Relaxed surfaces of ZnNi2Ge3 (Pn-3m)

Miller indices refer to the conventional cell with roughly a = 5.6 Å. A slab's termination, or an adsorbate's site, needn't be the most stable one. Unless it was free, the lattice is the bulk crystal's, which may come from another functional.

A (111) slab with CO added as an adsorbate (1 C, 18 Ge, 12 Ni, 1 O and 6 Zn atoms), relaxed in RPBE with the first 20 atoms held:
38
Lattice="8.1408 0 0 4.0704 7.0501 0 0 0 22.2886" pbc="T T F"
Ge 8.141 2.388 5.822
Ge 6.139 5.856 5.822
Ge 10.143 5.856 5.822
Zn 4.07 2.35 6.096
Ni 0 0 6.477
Ni 6.121 3.534 6.689
Ni 10.16 3.534 6.689
Ni 8.141 7.032 6.689
Ge 1.978 1.142 7.335
Ge 6.163 1.142 7.335
Ge 4.07 4.766 7.335
Zn 8.141 4.7 7.413
Zn 0 0 9.015
Ge 4.07 0.014 9.121
Ge 2.047 3.518 9.121
Ge 6.094 3.518 9.121
Ni 2.035 1.175 9.894
Ni 6.106 1.175 9.894
Ni 4.07 4.7 9.894
Ni 8.141 4.7 9.894
Ge 6.108 5.878 10.645
Ge 10.173 5.878 10.645
Zn 4.07 2.327 10.768
Ge 8.141 2.311 10.773
Ge 4.071 4.605 12.345
Zn 8.141 4.471 12.41
Ge 2.063 1.193 12.45
Ge 6.077 1.192 12.45
Ni 6.151 5.812 13.046
Ni 10.131 5.812 13.046
Ni 4.07 2.311 13.317
Ni 8.141 2.253 13.655
Zn 4.071 6.893 13.676
Ge 8.141 6.939 13.872
Ge 2.126 3.587 14.007
Ge 6.015 3.587 14.006
C 8.14 1.925 15.409
O 8.139 1.808 16.566

A (111) slab (18 Ge, 12 Ni and 6 Zn atoms), relaxed in RPBE with the first 20 atoms held:
36
Lattice="8.1408 0 0 4.0704 7.0501 0 0 0 22.2886" pbc="T T F"
Ge 8.141 2.388 5.822
Ge 6.139 5.856 5.822
Ge 10.143 5.856 5.822
Zn 4.07 2.35 6.096
Ni 0 0 6.477
Ni 6.121 3.534 6.689
Ni 10.16 3.534 6.689
Ni 8.141 7.032 6.689
Ge 1.978 1.142 7.335
Ge 6.163 1.142 7.335
Ge 4.07 4.766 7.335
Zn 8.141 4.7 7.413
Zn 0 0 9.015
Ge 4.07 0.014 9.121
Ge 2.047 3.518 9.121
Ge 6.094 3.518 9.121
Ni 2.035 1.175 9.894
Ni 6.106 1.175 9.894
Ni 4.07 4.7 9.894
Ni 8.141 4.7 9.894
Ge 8.141 2.327 10.673
Ge 6.086 5.884 10.664
Ge 10.196 5.884 10.664
Zn 4.07 2.349 10.772
Zn 8.141 4.684 12.376
Ge 2.093 1.204 12.453
Ge 6.048 1.204 12.453
Ge 4.071 4.631 12.454
Ni 8.141 2.354 13.112
Ni 6.126 5.859 13.096
Ni 10.156 5.859 13.096
Ni 4.07 2.348 13.316
Zn 4.071 7.034 13.7
Ge 6.141 3.536 13.961
Ge 10.141 3.536 13.962
Ge 8.141 7.008 13.956

A (111) slab (24 Ge, 16 Ni and 8 Zn atoms), relaxed in r2SCAN:
48
Lattice="7.9476 0 0 3.9738 6.8828 0 0 0 25.336" pbc="T T F"
Ge 7.948 2.331 7.089
Ge 5.992 5.718 7.089
Ge 9.903 5.718 7.089
Zn 3.974 2.294 7.282
Ni 0 0 7.772
Ni 5.982 3.454 7.89
Ni 9.913 3.454 7.89
Ni 7.948 6.858 7.89
Ge 1.95 1.126 8.549
Ge 5.998 1.126 8.549
Ge 3.974 4.631 8.549
Zn 7.948 4.589 8.686
Zn 0 0 10.22
Ge 5.964 3.443 10.272
Ge 9.931 3.443 10.272
Ge 7.948 6.879 10.272
Ni 1.981 1.143 11.044
Ni 5.967 1.143 11.044
Ni 3.974 4.596 11.044
Ni 7.948 4.589 11.123
Zn 3.974 2.294 11.817
Ge 7.948 2.291 11.845
Ge 5.958 5.737 11.845
Ge 9.937 5.737 11.845
Ge 1.984 1.146 13.492
Ge 5.964 1.146 13.492
Ge 3.974 4.592 13.492
Zn 7.948 4.589 13.519
Ni 3.974 2.294 14.213
Ni 7.948 2.287 14.292
Ni 5.954 5.739 14.292
Ni 9.941 5.739 14.292
Zn 0 0 15.116
Ge 3.974 0.004 15.064
Ge 1.99 3.439 15.064
Ge 5.957 3.439 15.064
Zn 3.974 2.294 16.65
Ge 7.948 2.251 16.787
Ge 5.924 5.757 16.787
Ge 9.972 5.757 16.787
Ni 3.974 0.025 17.446
Ni 2.008 3.429 17.446
Ni 5.939 3.429 17.446
Ni 0 0 17.564
Zn 7.948 4.589 18.054
Ge 2.018 1.165 18.247
Ge 5.929 1.165 18.247
Ge 3.974 4.552 18.247

A (110) slab (18 Ge, 12 Ni and 6 Zn atoms), relaxed in r2SCAN with the first 12 atoms held:
36
Lattice="5.6198 0 0 0 7.9476 0 0 0 23.9145" pbc="T T F"
Ge 0 0 10.964
Zn 2.81 0 10.964
Ni 4.215 1.987 10.964
Zn 0 3.974 10.964
Ge 2.81 3.974 10.964
Ni 4.215 5.961 10.964
Ni 1.405 0 12.951
Ge 0 1.987 12.951
Ge 2.81 1.987 12.951
Ni 1.405 3.974 12.951
Ge 0 5.961 12.951
Ge 2.81 5.961 12.951
Ge 2.858 0 6.924
Ge 5.572 3.974 6.924
Zn 0.025 0 7.028
Zn 2.785 3.974 7.028
Ni 4.215 1.987 7.127
Ni 4.215 5.961 7.127
Ni 1.376 0 9.003
Ge 2.782 1.933 8.976
Ge 0.028 2.041 8.976
Ni 1.434 3.974 9.003
Ge 0.028 5.907 8.976
Ge 2.782 6.015 8.976
Ni 4.215 1.987 14.874
Ni 4.215 5.961 14.874
Zn 0.021 0 14.99
Ge 2.821 0 15.005
Zn 2.789 3.974 14.99
Ge 5.609 3.974 15.005
Ni 1.464 0 16.928
Ni 1.345 3.974 16.928
Ge 5.557 1.949 16.956
Ge 2.872 2.025 16.956
Ge 2.872 5.922 16.956
Ge 5.557 5.999 16.956

A (221) slab (36 Ge, 24 Ni and 12 Zn atoms), relaxed in r2SCAN with the first 28 atoms held:
72
Lattice="7.9476 0 0 3.9738 11.9214 0 0 0 25.2196" pbc="T T F"
Ge 0 0 10.737
Zn 3.974 0 10.737
Ge 1.987 5.961 10.737
Ge 5.961 5.961 10.737
Ni 1.987 1.325 11.205
Ni 5.961 1.325 11.205
Ge 3.974 2.649 11.673
Zn 7.948 2.649 11.673
Ge 5.961 8.61 11.673
Ge 9.934 8.61 11.673
Ni 3.974 9.934 12.141
Ni 7.948 9.934 12.141
Zn 3.974 5.298 12.61
Ge 7.948 5.298 12.61
Ge 5.961 11.259 12.61
Ge 9.934 11.259 12.61
Ni 5.961 6.623 13.078
Ni 9.934 6.623 13.078
Ge 1.987 1.987 13.546
Ge 5.961 1.987 13.546
Ge 3.974 7.948 13.546
Zn 7.948 7.948 13.546
Ni 3.974 3.311 14.015
Ni 7.948 3.311 14.015
Ge 1.987 4.636 14.483
Ge 5.961 4.636 14.483
Zn 3.974 10.597 14.483
Ge 7.948 10.597 14.483
Ge 3.976 1.444 7.097
Zn 7.949 1.445 7.353
Ni 2.012 2.684 7.659
Ni 5.939 2.684 7.658
Ge 7.95 4.061 7.838
Zn 3.975 4.067 7.993
Ge 5.928 9.924 8.016
Ge 9.969 9.925 8.016
Ni 7.948 11.228 8.354
Ni 3.975 11.245 8.473
Ge 2.044 0.604 8.823
Ge 5.907 0.603 8.822
Zn 7.947 6.553 8.778
Ge 3.975 6.645 8.861
Ni 5.983 7.923 9.365
Ni 9.913 7.925 9.367
Ge 7.948 9.26 9.723
Zn 3.975 9.227 9.797
Ge 1.943 3.361 9.86
Ge 6.007 3.361 9.858
Ni 3.974 4.636 10.318
Ni 7.949 4.672 10.312
Ni 1.982 0.006 14.869
Ni 5.964 0.006 14.869
Zn 3.972 1.278 15.382
Ge 7.946 1.269 15.406
Ge 6.003 7.317 15.48
Ge 9.889 7.315 15.48
Ni 3.971 8.656 15.857
Ni 7.945 8.682 15.965
Ge 3.973 3.889 16.438
Zn 7.947 3.866 16.386
Ge 5.923 9.978 16.419
Ge 9.962 9.975 16.43
Ni 1.965 5.219 16.773
Ni 5.979 5.22 16.774
Zn 3.971 6.526 16.979
Ge 7.946 6.556 17.22
Ge 2.042 0.516 17.303
Ge 5.9 0.519 17.295
Ni 7.945 1.766 17.665
Ni 3.972 1.875 17.681
Ge 1.946 3.171 18.062
Ge 5.997 3.171 18.064

A (211) slab (30 Ge, 20 Ni and 10 Zn atoms), relaxed in r2SCAN:
60
Lattice="7.9476 0 0 0 9.7338 0 0 0 25.4513" pbc="T T F"
Ge 5.979 3.011 7.098
Ge 5.92 8.324 7.114
Ge 0.044 6.462 8.025
Ge 7.893 1.647 8.078
Zn 4.267 6.517 8.13
Zn 4.014 1.594 8.214
Ni 7.941 8.849 8.206
Ni 4.018 8.856 8.366
Ge 1.984 0.085 9.049
Ge 1.94 4.835 8.993
Ge 6.04 4.883 9.015
Ni 1.916 2.467 9.226
Ge 6.034 0.037 9.339
Ni 2.013 7.363 9.29
Ni 5.918 2.437 9.455
Ni 3.899 5.709 10.335
Zn 0.002 3.274 10.439
Ge 3.903 3.288 10.409
Ni 0.017 5.7 10.407
Zn 7.877 8.121 10.515
Ge 4.03 8.13 10.588
Ge 1.98 1.601 11.491
Ge 5.939 6.469 11.506
Ni 1.999 8.92 11.528
Ge 1.967 6.414 11.614
Ge 5.911 1.642 11.654
Ni 5.957 8.944 11.675
Zn 3.939 4.859 12.636
Ge 0.008 0.017 12.738
Ni 0.021 2.433 12.726
Ni 3.888 2.433 12.726
Ge 0.008 4.85 12.713
Zn 3.939 0.007 12.816
Ge 5.911 3.225 13.798
Ni 5.957 5.657 13.776
Ge 1.967 8.187 13.838
Ni 1.999 5.681 13.923
Ge 5.939 8.132 13.946
Ge 1.98 3.265 13.961
Ge 4.03 6.471 14.863
Zn 7.877 6.48 14.936
Zn 0.002 1.593 15.012
Ge 3.903 1.578 15.042
Ni 0.017 8.901 15.045
Ni 3.899 8.891 15.116
Ni 5.918 2.43 15.996
Ge 6.034 4.829 16.113
Ni 1.916 2.4 16.225
Ni 2.013 7.238 16.161
Ge 1.984 4.781 16.403
Ge 6.04 9.717 16.437
Ge 1.94 0.032 16.459
Ni 4.018 5.745 17.086
Zn 4.014 3.273 17.237
Ni 7.941 5.751 17.245
Zn 4.267 8.083 17.322
Ge 7.893 3.22 17.373
Ge 0.044 8.138 17.426
Ge 5.92 6.277 18.337
Ge 5.979 1.856 18.354
